Relaxed structures: amorphous Mo60N40

A learned potential made each cell by melting and quenching, and DFT then relaxed it at 0 K.

A cell of the glass, with its volume free (Mo60N40), relaxed in r2SCAN:
100
Lattice="10.7038 0 0 0 10.7038 0 0 0 10.7038" pbc="T T T"
Mo 2.949 3.192 0.001
Mo 9.386 1.357 0.345
Mo 5.075 5.021 0.392
Mo 2.19 6.149 0.374
Mo 5.383 2.307 1.035
N 9.104 3.166 0.974
Mo 10.315 8.91 0.964
N 6.609 3.903 1.066
Mo 2.315 9.047 1.124
Mo 4.552 7.402 1.446
Mo 5.255 10.138 1.43
N 3.352 0.091 1.462
N 6.906 0.687 1.501
Mo 1.546 1.039 1.559
Mo 10.162 6.252 1.561
N 6.394 8.271 1.629
N 9.34 10.459 1.633
N 0.96 7.564 1.823
N 3.604 5.595 1.898
N 2.758 2.816 2.01
Mo 1.743 4.572 2.436
Mo 7.736 9.557 2.378
N 9.009 7.822 2.51
N 0.125 1.76 2.732
Mo 9.636 3.563 2.937
N 8.566 5.276 2.934
Mo 7.266 6.839 2.948
Mo 6.816 4.007 3.031
N 3.172 8.318 3.017
Mo 4.272 4.052 3.147
Mo 3.956 1.289 3.153
Mo 10.071 0.01 3.519
Mo 6.624 1.061 3.462
N 8.129 2.401 3.46
N 0.648 4.002 3.931
Mo 1.157 7.173 3.899
Mo 4.86 9.097 3.913
Mo 3.589 6.481 4.036
Mo 2.106 9.96 4.052
N 5.606 7.272 4.242
N 0.252 9.091 4.24
Mo 9.043 8.087 4.535
N 3.748 2.8 4.585
Mo 0.466 2.069 4.687
N 10.376 6.43 4.996
Mo 8.655 5.454 5.188
Mo 5.853 5.575 5.181
N 7.145 4.008 5.346
N 2.166 5.788 5.291
N 9.7 0.808 5.394
Mo 5.531 2.782 5.439
Mo 8.697 2.653 5.526
N 3.653 9.79 5.458
N 6.991 1.31 5.604
Mo 7.899 10.132 5.599
Mo 2.964 1.207 5.664
Mo 0.499 4.669 5.929
Mo 5.344 0.121 5.972
N 1.731 2.876 6.095
Mo 3.284 4.293 6.129
Mo 0.421 10.227 6.129
Mo 4.94 7.91 6.342
N 9.274 8.958 6.581
Mo 2.471 7.005 6.858
Mo 10.409 7.25 6.907
Mo 7.675 7.356 7.074
N 6.055 6.282 7.198
N 1.291 8.653 7.332
Mo 7.213 4.334 7.391
Mo 2.962 9.742 7.447
Mo 7.37 1.422 7.657
Mo 1.816 1.782 7.776
N 0.347 3.891 7.901
N 0.201 0.725 8
Mo 4.548 5.353 8.09
Mo 5.991 9.566 8.091
Mo 9.439 5.085 8.283
Mo 9.67 2.329 8.431
Mo 8.71 9.543 8.414
Mo 5.167 2.51 8.591
Mo 1.745 5.222 8.567
N 3.258 2.081 9.061
N 5.998 4.249 9.138
Mo 1.22 7.929 9.246
N 8.486 0.682 9.3
Mo 9.154 7.302 9.725
Mo 3.794 8.265 9.679
N 10.274 9.144 9.715
N 3.377 4.975 9.787
Mo 0.796 0.097 9.924
N 5.214 9.834 9.972
Mo 3.601 0.421 10.104
Mo 7.737 3.552 10.133
Mo 6.634 0.608 10.157
N 5.307 6.886 10.177
N 8.744 5.302 10.262
N 0.349 6.197 10.292
Mo 6.844 8.113 10.338
N 0.722 2.116 10.642
Mo 10.522 4.079 10.612

A cell of the glass, with its volume free (Mo60N40), relaxed in r2SCAN:
100
Lattice="10.6718 0 0 0 10.6718 0 0 0 10.6718" pbc="T T T"
N 8.873 3.223 0.005
N 8.118 9.422 0.034
Mo 10.21 9.676 0.007
Mo 3.077 8.048 0.368
Mo 1.221 4.673 0.54
N 1.33 8.897 0.609
Mo 7.503 2.058 0.877
N 10.353 6.022 0.932
Mo 8.515 7.633 1.009
N 10.037 0.837 1.113
N 7.833 5.598 1.126
N 5.277 6.025 1.068
Mo 4.51 0.723 1.241
N 2.421 0.763 1.154
N 5.445 2.598 1.186
N 3.164 4.208 1.384
N 4.717 9.178 1.542
Mo 6.702 9.371 1.538
Mo 0.792 2.173 1.716
Mo 9.409 4.231 1.834
Mo 6.248 4.34 1.769
N 7.611 0.267 2.238
N 2.884 7.073 2.152
N 0.704 4.04 2.471
N 7.753 3.053 2.638
N 6.975 7.724 2.585
Mo 3.984 2.822 2.72
Mo 10.618 7.011 2.683
Mo 9.542 10.427 2.748
Mo 4.91 7.069 2.776
Mo 2.287 5.315 3.063
Mo 2.272 0.6 3.265
Mo 8.048 6.082 3.261
N 5.268 1.241 3.461
Mo 2.186 8.352 3.545
N 0.052 8.824 3.558
Mo 4.463 9.76 3.582
N 0.339 1.204 3.73
Mo 9.225 2.383 3.911
Mo 7.044 0.39 4.195
Mo 6.429 3.034 4.242
N 4.175 5.892 4.15
Mo 10.489 4.809 4.331
N 8.415 9.419 4.408
Mo 6.62 8.355 4.483
Mo 6.104 5.552 4.818
N 1.775 4.872 5.03
Mo 9.421 7.709 5.024
Mo 4.057 1.302 5.112
Mo 1.417 2.598 5.076
Mo 3.885 4.157 5.111
Mo 0.273 10.182 5.096
Mo 1.243 6.954 5.399
N 10.153 3.125 5.587
N 8.08 1.006 5.748
Mo 4.03 7.332 5.745
Mo 8.404 4.26 5.965
Mo 2.524 9.683 6.039
N 5.172 2.97 6.102
Mo 5.287 9.769 6.378
Mo 8.192 9.801 6.515
N 6.956 5.434 6.619
Mo 9.613 1.644 6.822
Mo 6.655 1.948 6.888
N 3.666 0.498 6.986
Mo 2.298 5.054 7.018
Mo 6.893 7.352 6.989
N 8.993 7.867 7.052
N 1.773 3.017 7.176
N 3.782 6.323 7.524
Mo 10.293 6.418 7.573
N 6.548 0.01 7.658
Mo 1.583 1.034 7.736
Mo 3.843 2.568 7.675
Mo 5.363 4.978 7.749
Mo 10.662 9.33 7.757
N 9.359 4.701 7.988
Mo 2.051 7.433 8.119
Mo 4.643 7.978 8.403
Mo 0.328 3.612 8.465
Mo 8.211 3.139 8.65
Mo 4.804 0.447 8.902
N 6.49 7.933 8.996
Mo 8.437 8.163 9.027
N 3.793 3.917 9.127
N 6.78 4.55 9.144
N 0.618 0.019 9.175
Mo 7.84 0.118 9.242
N 3.889 9.344 9.536
Mo 9.882 1.571 9.819
Mo 5.662 2.956 9.814
N 2.238 6.393 10.01
Mo 9.094 5.411 10.061
Mo 6.44 6.231 10.1
Mo 0.356 7.276 10.051
Mo 2.331 10.403 10.14
N 1.011 2.899 10.276
N 6.188 0.775 10.366
Mo 3.846 5.309 10.505
Mo 2.999 2.528 10.584

A cell of the glass, with its volume free (Mo60N40), relaxed in r2SCAN:
100
Lattice="10.6606 0 0 0 10.6606 0 0 0 10.6606" pbc="T T T"
Mo 7.431 9.849 0.129
N 5.791 0.561 0.244
N 9.26 9.171 0.224
Mo 7.29 2.123 0.305
Mo 7.97 7.038 0.29
N 1.154 9.455 0.453
N 5.253 3.31 0.629
Mo 5.143 6.879 0.667
Mo 10.646 7.777 0.817
N 7.692 3.945 0.995
Mo 3.336 3.939 1.101
N 10.294 4.007 1.132
N 9.123 1.464 1.196
N 3.398 0.203 1.431
Mo 1.075 5.368 1.378
Mo 10.427 10.5 1.498
N 3.789 8.216 1.653
Mo 5.283 9.697 1.709
Mo 4.808 1.691 1.854
Mo 6.014 4.627 2.029
N 9.018 7.091 2.13
Mo 2.141 1.579 2.294
Mo 8.856 5.077 2.286
N 1.192 7.219 2.494
Mo 10.241 2.56 2.609
Mo 2.229 9.278 2.596
N 5.504 6.483 2.738
Mo 7.104 7.661 2.729
N 2.474 4.84 2.835
Mo 8.12 1.012 2.889
Mo 3.462 6.567 2.948
N 9.186 9.943 3.091
N 6.261 1.571 3.211
N 6.241 9.302 3.4
N 7.405 4.391 3.601
Mo 10.297 8.244 3.586
N 3.778 1.691 3.675
N 10.124 4.492 3.804
N 1.064 1.893 3.953
Mo 3.543 3.641 4.189
Mo 1.159 5.806 4.195
N 3.391 9.784 4.175
Mo 5.196 0.148 4.291
Mo 10.546 0.167 4.312
Mo 6.483 2.932 4.61
Mo 5.828 5.477 4.561
Mo 7.918 9.786 4.794
Mo 2.604 0.771 5.111
N 10.001 6.895 5.1
Mo 2.112 8.456 5.063
Mo 0.224 3.224 5.192
Mo 8.57 4.935 5.278
Mo 7.897 7.352 5.47
Mo 8.733 1.965 5.665
N 5.784 7.013 5.785
Mo 3.651 6.455 5.903
N 1.08 10.078 5.988
N 6.491 10.546 6.006
N 3.44 2.377 6.197
Mo 10.19 8.757 6.409
N 6.542 2.476 6.495
Mo 2.353 4.256 6.569
Mo 0.518 6.178 6.626
Mo 5.61 8.864 6.561
N 3.585 8.364 6.671
Mo 5.06 1.07 6.876
Mo 4.873 3.691 6.932
Mo 0.267 0.841 7.148
N 0.873 2.818 7.137
N 8.105 4.822 7.313
Mo 6.347 5.904 7.427
Mo 8.233 10.472 7.516
Mo 2.562 9.895 7.557
N 8.959 1.8 7.669
N 2.358 6.074 7.703
Mo 9.903 3.855 7.775
Mo 2.503 1.973 8.109
Mo 9.055 6.478 8.171
N 9.149 8.724 8.18
Mo 7.345 2.994 8.27
Mo 3.901 7.414 8.495
Mo 7.116 8.29 8.487
Mo 3.608 4.921 9.042
Mo 5.196 10.293 9.107
N 0.759 1.086 9.248
N 5.224 6.084 9.307
Mo 1.087 6.176 9.413
N 3.504 9.292 9.383
Mo 10.581 9.744 9.374
Mo 4.869 2.147 9.541
Mo 9.333 1.475 9.647
N 9.808 6.523 10.034
N 2.908 2.239 10.096
Mo 6.41 4.655 10.101
Mo 2.434 0.257 10.211
Mo 9.105 4.546 10.198
N 1.937 4.555 10.305
N 6.331 8.222 10.301
Mo 1.002 2.775 10.609
Mo 2.565 7.935 10.647

A cell of the glass, with its volume free (Mo60N40), relaxed in r2SCAN:
100
Lattice="10.6868 0 0 0 10.6868 0 0 0 10.6868" pbc="T T T"
Mo 4.449 5.003 0.052
N 2.693 0.472 0.177
Mo 9.341 0.478 0.335
Mo 10.007 3.656 0.289
N 9.923 7.575 0.464
Mo 0.635 8.934 0.603
Mo 7.272 5.027 0.656
N 0.62 5.141 1.128
Mo 5.999 7.405 1.075
Mo 7.551 1.968 1.426
Mo 2.31 3.935 1.379
Mo 1.191 1.443 1.515
Mo 5.132 2.93 1.492
Mo 2.324 6.642 1.509
N 5.835 0.778 1.668
Mo 8.723 8.752 1.673
Mo 3.769 0.578 1.796
N 7.791 6.839 1.822
N 8.842 4.423 1.936
Mo 9.776 6.191 1.946
N 4.207 7.225 1.854
Mo 4.86 5.388 2.706
Mo 9.403 0.506 2.899
N 3.961 9.674 2.93
Mo 10.023 3.232 3.047
Mo 1.754 9.447 2.965
N 1.41 2.878 3.094
N 10.101 9.271 3.137
Mo 6.26 10.076 3.102
N 8.269 2.197 3.388
Mo 7.31 4.168 3.393
N 2.096 7.431 3.355
Mo 3.601 2.872 3.454
Mo 7.065 7.235 3.689
Mo 4.566 7.974 3.715
Mo 0.056 7.504 3.763
Mo 6.379 1.949 4.235
N 5.331 3.838 4.18
Mo 0.897 1.123 4.255
Mo 2.559 5.919 4.501
Mo 3.618 0.059 4.695
Mo 8.66 9.373 4.779
N 7.034 10.599 4.848
Mo 9.297 5.313 5.045
N 8.872 7.354 5.046
N 1.626 10.079 4.966
N 9.728 0.509 5.143
N 2.787 1.838 5.21
Mo 1.534 3.508 5.164
Mo 5.26 5.496 5.494
N 3.97 8.692 5.534
N 0.882 6.899 5.604
Mo 9.829 2.538 5.881
Mo 5.854 9.323 5.925
Mo 4.428 2.888 5.997
Mo 1.953 8.462 6.085
Mo 7.32 3.951 6.25
N 10.641 4.413 6.227
N 6.349 2.166 6.317
N 3.494 5.979 6.322
Mo 7.26 6.903 6.378
Mo 8.038 0.782 6.517
Mo 0.161 10.464 6.726
Mo 9.956 7.579 6.908
N 2.454 3.587 6.97
Mo 1.562 5.512 7.007
Mo 2.565 1.479 7.29
Mo 4.161 7.58 7.433
Mo 5.229 0.868 7.474
Mo 9.336 4.78 7.807
N 4.938 9.523 7.759
N 2.014 10.148 7.759
N 8.257 8.084 7.959
N 7.521 3.883 8.239
Mo 3.837 4.338 8.154
Mo 9.953 1.984 8.406
N 0.173 6.389 8.399
Mo 6.379 5.501 8.474
Mo 8.961 9.865 8.538
N 8.106 1.158 8.578
Mo 1.267 8.35 8.609
Mo 6.383 8.441 8.656
N 4.479 6.114 8.945
N 10.671 3.754 8.952
Mo 3.535 10.223 9.161
Mo 9.104 7.004 9.418
Mo 1.107 0.298 9.455
N 5.216 0.939 9.465
Mo 6.457 2.626 9.477
Mo 1.118 5.212 9.844
N 2.706 4.007 9.979
N 7.117 6.662 9.963
Mo 3.592 2.226 10.074
Mo 3.746 7.594 10.084
N 1.733 7.366 10.413
N 5.204 8.863 10.424
N 0.088 1.737 10.488
N 8.238 9.552 10.499
N 7.975 3.197 10.617
Mo 6.523 10.54 10.667

A cell of the glass, with its volume free (Mo60N40), relaxed in r2SCAN:
100
Lattice="10.6669 0 0 0 10.6669 0 0 0 10.6669" pbc="T T T"
N 0.152 3.462 0.109
Mo 7.584 4.585 0.05
Mo 9.356 8.704 0.19
Mo 3.327 1.049 0.381
Mo 0.55 5.396 0.405
N 2.546 4.943 0.502
N 8.065 2.698 0.665
Mo 4.287 3.897 0.746
N 2.744 7.775 0.807
Mo 8.387 0.623 0.935
Mo 5.733 6.393 0.915
N 4.846 1.948 1.423
Mo 0.772 0.276 1.472
Mo 6.679 8.995 1.455
Mo 1.638 3.338 1.622
Mo 0.986 8.103 1.625
Mo 8.665 6.747 1.667
Mo 9.572 3.586 1.928
Mo 3.643 9.11 1.991
N 5.68 4.565 2.137
N 2.778 0.271 2.221
Mo 6.6 2.633 2.216
Mo 3.1 6.145 2.162
N 0.278 2.057 2.476
N 6.888 7.161 2.461
Mo 9.305 9.566 2.644
N 5.484 10.098 2.566
Mo 0.454 5.754 2.936
N 0.609 9.473 3.21
Mo 4.507 1.056 3.355
N 8.074 3.421 3.437
N 2.218 4.615 3.353
N 3.968 7.62 3.383
Mo 7.119 0.138 3.648
Mo 5.47 6.175 3.617
Mo 9.279 1.668 3.709
Mo 4.194 3.754 3.652
N 9.392 6.37 3.735
Mo 2.009 0.154 4.165
N 2.883 2.116 4.2
Mo 1.032 3.035 4.172
Mo 2.077 8.148 4.182
Mo 5.319 8.91 4.275
Mo 8.158 7.814 4.407
Mo 9.197 4.551 4.702
N 5.68 4.532 4.821
N 0.276 1.101 4.891
Mo 6.705 2.759 4.919
Mo 2.401 5.676 5.102
N 6.307 7.386 5.15
Mo 10.217 9.733 5.13
N 8.12 1.227 5.397
Mo 10.465 6.792 5.497
N 0.511 4.607 5.588
Mo 3.616 1.778 6.016
N 2.98 7.754 5.976
Mo 3.855 9.706 6.048
Mo 6.215 0.523 6.167
N 7.925 4.09 6.274
Mo 6.711 5.798 6.37
Mo 4.532 4.431 6.501
Mo 0.942 0.995 6.781
N 5.427 2.408 6.829
Mo 1.405 8.873 6.809
Mo 6.288 8.445 6.885
N 2.779 5.345 7.041
Mo 9.754 4.553 7.234
Mo 9.151 8.231 7.235
Mo 1.652 3.642 7.32
N 10.159 10.047 7.327
Mo 8.708 0.865 7.361
N 7.404 9.992 7.456
N 10.418 2.634 7.601
N 10.323 6.51 7.57
Mo 3.913 6.945 7.644
N 7.515 6.926 7.819
N 2.415 1.85 7.912
Mo 7.051 3.283 7.949
N 4.557 9.068 8.009
Mo 3.086 10.621 8.45
Mo 4.162 2.737 8.598
Mo 1.115 7.124 8.755
N 7.478 1.494 8.918
N 8.61 4.382 9.01
N 2.006 8.958 8.986
Mo 6.173 10.257 9.019
Mo 2.802 5.034 9.158
Mo 5.477 5.025 9.199
Mo 0.462 10.307 9.16
N 4.675 0.947 9.435
Mo 9.276 2.447 9.393
Mo 9.28 6.362 9.388
N 5.162 6.952 9.565
Mo 7.048 7.769 9.62
Mo 1.315 2.032 9.738
Mo 3.882 8.446 9.949
Mo 6.164 2.022 10.416
N 7.615 9.671 10.39
N 10.302 0.897 10.495
N 0.156 7.319 10.488

A cell of the glass, with its volume free (Mo60N40), relaxed in r2SCAN:
100
Lattice="10.7023 0 0 0 10.7023 0 0 0 10.7023" pbc="T T T"
Mo 10.322 9.641 0.294
Mo 9.036 1.902 0.365
Mo 2.234 5.001 0.387
Mo 4.834 5.878 0.403
N 5.684 7.714 0.41
Mo 3.033 0.013 0.807
Mo 6.201 2.209 0.782
N 5.712 4.163 0.92
Mo 7.641 4.542 0.859
N 3.142 6.795 1.114
N 0.981 8.398 1.106
Mo 7.625 10.117 1.054
Mo 0.921 1.354 1.168
N 4.165 1.728 1.153
N 0.339 5.634 1.175
N 8.525 8.152 1.383
N 9.251 3.389 1.752
N 7.713 1.306 1.869
Mo 4.318 8.364 1.897
Mo 6.722 7.23 2.116
Mo 0.411 3.95 2.198
Mo 3.185 3.145 2.251
N 6.077 9.46 2.343
Mo 5.111 0.485 2.485
N 7.476 5.51 2.61
Mo 0.602 7.037 2.642
Mo 1.033 9.673 2.727
Mo 9.371 0.457 2.825
N 3.196 9.955 2.767
Mo 5.684 4.497 2.993
N 0.45 1.647 3.063
Mo 3.176 6.096 3.076
Mo 9.152 8.602 3.237
Mo 8.416 4.011 3.431
N 1.113 5.245 3.68
Mo 2.387 1.054 3.854
Mo 7.165 1.668 3.857
N 3.838 4.273 3.873
N 7.306 7.78 3.958
N 10.433 9.895 4.182
N 5.382 0.721 4.43
N 10.16 7.087 4.404
Mo 2.824 8.596 4.374
Mo 6.814 9.726 4.401
Mo 5.363 7.28 4.55
N 6.733 3.557 4.725
Mo 1.998 3.799 4.733
Mo 10.641 2.181 4.889
Mo 10.006 5.051 4.87
Mo 4.469 2.528 5.012
Mo 1.454 6.606 5.272
N 4.56 8.856 5.518
Mo 9.057 10.681 5.491
Mo 8.308 7.404 5.641
Mo 4.091 5.338 5.825
Mo 1.102 10.43 5.847
Mo 8.37 2.773 6.036
Mo 6.769 5.091 6.039
Mo 4.083 10.696 5.994
N 1.67 8.433 6.24
N 3.149 3.519 6.487
Mo 6.747 0.461 6.796
N 5.118 1.702 6.773
N 0.692 5.591 6.899
Mo 1.844 2.123 7.037
Mo 3.514 7.604 6.963
Mo 6.149 8.577 6.968
N 10.176 10.228 7.1
N 9.621 7.546 7.183
N 2.447 0.17 7.342
Mo 10.458 3.908 7.258
Mo 0.873 7.38 7.848
N 7.691 2.051 7.882
Mo 4.609 3.423 7.968
N 6.707 4.744 7.984
Mo 8.765 9.164 7.989
Mo 9.513 1.189 8.093
Mo 2.37 4.917 8.145
Mo 8.337 6.259 8.142
Mo 5.14 6.034 8.448
Mo 4.162 0.62 8.478
N 5.836 10.132 8.488
N 6.612 7.548 8.597
Mo 8.353 3.727 8.837
Mo 1.57 0.193 9.189
N 0.737 8.969 9.308
Mo 7.081 0.736 9.389
N 5.32 2.085 9.489
N 1.484 6.298 9.461
Mo 4.925 8.581 9.513
Mo 0.62 2.834 9.588
N 3.939 4.701 9.604
N 3.273 9.845 9.731
N 8.239 9.541 9.927
N 10.479 0.867 10.025
Mo 10.542 5.273 9.959
N 8.576 5.574 10.146
Mo 3.329 2.649 10.175
Mo 2.43 7.974 10.22
Mo 7.667 7.44 10.322
